Relaxed structures: Pmn21 Cu2MgSiS4(010) on Pbcn MgTe2O5(010)

1 cell of Cu2MgSiS4(010) on 1 of MgTe2O5(010), with [001] along [001]; the film is strained by −3.5% and −3.9% in the plane and +4.0% along its normal. The learned potential PET-MAD placed the film on the substrate, for up to three pairs of terminations. DFT then relaxed up to 6 Å on each side of the interface, with the rest of the substrate held and the rest of the film rigid, and the same atoms of each slab alone.

The interface (12 Cu, 14 Mg, 40 O, 24 S, 6 Si and 16 Te atoms), relaxed in r2SCAN+rVV10:
112
Lattice="5.9394 0 0 0 7.2171 0 0 0 53.76" pbc="T T F"
O 0.073 1.145 6.897
O 1.482 3.613 6.948
O 2.891 6.09 6.902
Mg 4.453 0.007 7.253
Te 0.037 2.694 7.915
Te 2.926 4.534 7.908
O 3.909 1.411 8.522
O 4.997 5.818 8.517
O 1.053 2.221 9.448
O 1.913 4.995 9.448
Te 2.944 0.961 10.063
Te 0.027 6.255 10.061
O 4.457 0.005 10.99
O 3.236 2.546 11.001
O 5.671 4.669 10.997
Mg 1.484 3.606 11.055
O 1.485 0 12.341
Mg 4.455 3.609 12.288
O 0.295 2.534 12.388
O 2.674 4.683 12.388
Te 0.035 0.96 13.331
Te 2.935 6.257 13.331
O 4.059 2.232 13.856
O 4.85 4.985 13.856
O 1.09 1.376 14.818
O 1.88 5.841 14.818
Te 3.004 2.648 15.343
Te 5.905 4.569 15.343
O 3.265 1.075 16.286
O 4.455 3.609 16.332
O 5.644 6.142 16.286
Mg 1.485 0 16.385
Mg 4.455 0 17.581
O 1.485 3.609 17.634
O 0.295 1.075 17.681
O 2.674 6.142 17.681
Te 0.035 2.648 18.624
Te 2.935 4.569 18.624
O 4.059 1.376 19.149
O 4.85 5.841 19.149
O 1.09 2.232 20.111
O 1.88 4.985 20.111
Te 3.004 0.96 20.636
Te 5.905 6.257 20.636
O 4.455 0 21.626
O 3.265 2.534 21.579
O 5.644 4.683 21.579
Mg 1.485 3.609 21.679
Mg 4.468 3.634 22.884
O 1.524 0.038 23.011
O 0.3 2.534 22.988
O 2.688 4.682 22.974
Te 5.843 0.96 23.894
Te 2.89 6.233 23.972
O 4.045 2.22 24.351
O 4.866 4.881 24.597
O 1.775 5.739 25.409
O 0.732 1.37 25.517
Te 3.021 2.539 25.906
Te 5.892 4.41 26.083
O 3.179 0.831 26.542
Mg 1.36 7.151 26.756
O 4.457 3.372 26.999
O 5.649 5.957 27.123
Cu 4.509 6.389 28.751
S 2.056 2.844 28.869
S 2.269 6.613 29.024
Cu 4.268 2.975 29.236
S 5.29 1.052 29.78
Si 1.466 1.131 29.973
Mg 1.492 4.709 30.288
S 5.027 4.747 30.389
S 2.079 1.185 32.017
Mg 4.513 1.137 32.088
Si 4.41 4.75 32.431
S 2.294 4.773 32.533
Cu 1.391 6.685 33.34
Cu 1.375 2.88 33.356
S 5.087 3.041 33.499
S 5.102 6.458 33.495
S 2.133 2.836 35.514
S 2.135 6.692 35.514
Cu 4.361 3.047 35.676
Cu 4.366 6.476 35.679
Si 1.443 1.155 36.608
S 5.268 1.154 36.553
Mg 1.52 4.764 36.826
S 5.05 4.762 37.008
S 2.08 1.154 38.648
Mg 4.49 1.153 38.829
Si 4.412 4.763 39.047
S 2.297 4.763 39.101
Cu 1.396 2.869 39.98
Cu 1.393 6.655 39.979
S 5.103 3.083 40.141
S 5.103 6.441 40.143
S 2.159 2.87 42.122
S 2.159 6.662 42.12
Cu 4.393 3.095 42.345
Cu 4.393 6.433 42.344
S 5.283 1.155 43.139
Si 1.458 1.156 43.15
Mg 1.567 4.766 43.528
S 5.072 4.766 43.719
S 2.166 1.153 45.166
Mg 4.619 1.152 45.475
Si 4.445 4.761 45.801
S 2.308 4.761 45.864
Cu 1.126 2.88 46.041
Cu 1.129 6.642 46.047
S 5.064 3.062 46.898
S 5.064 6.459 46.899

The strained slab of Pmn21 Cu2MgSiS4(010) alone (12 Cu, 6 Mg, 24 S and 6 Si atoms), relaxed in r2SCAN+rVV10:
48
Lattice="5.9394 0 0 0 7.2171 0 0 0 32" pbc="T T F"
S 2.072 2.873 6.928
S 2.073 6.67 6.929
Cu 4.096 3.033 7.75
Cu 4.097 6.509 7.752
Si 1.462 1.163 8.02
S 5.256 1.163 7.969
Mg 1.616 4.771 8.348
S 5.109 4.771 8.648
S 2.071 1.166 10.103
Mg 4.503 1.165 10.3
S 2.293 4.774 10.673
Si 4.408 4.773 10.675
Cu 1.404 2.848 11.492
Cu 1.404 6.702 11.491
S 5.11 3.06 11.701
S 5.111 6.487 11.701
S 2.116 2.847 13.687
S 2.118 6.703 13.686
Cu 4.344 3.058 13.849
Cu 4.349 6.488 13.851
S 5.251 1.166 14.725
Si 1.426 1.166 14.78
Mg 1.503 4.775 14.999
S 5.033 4.773 15.18
S 2.063 1.165 16.821
Mg 4.473 1.164 17.002
Si 4.395 4.774 17.22
S 2.28 4.774 17.274
Cu 1.379 2.881 18.152
Cu 1.376 6.666 18.151
S 5.086 3.094 18.313
S 5.086 6.453 18.315
S 2.142 2.881 20.295
S 2.142 6.673 20.292
Cu 4.376 3.106 20.517
Cu 4.376 6.444 20.516
Si 1.441 1.168 21.322
S 5.266 1.166 21.311
Mg 1.55 4.777 21.701
S 5.055 4.777 21.891
S 2.149 1.164 23.338
Mg 4.602 1.163 23.648
S 2.291 4.773 24.037
Si 4.428 4.772 23.974
Cu 1.109 2.891 24.214
Cu 1.112 6.653 24.219
S 5.046 3.073 25.071
S 5.047 6.47 25.072
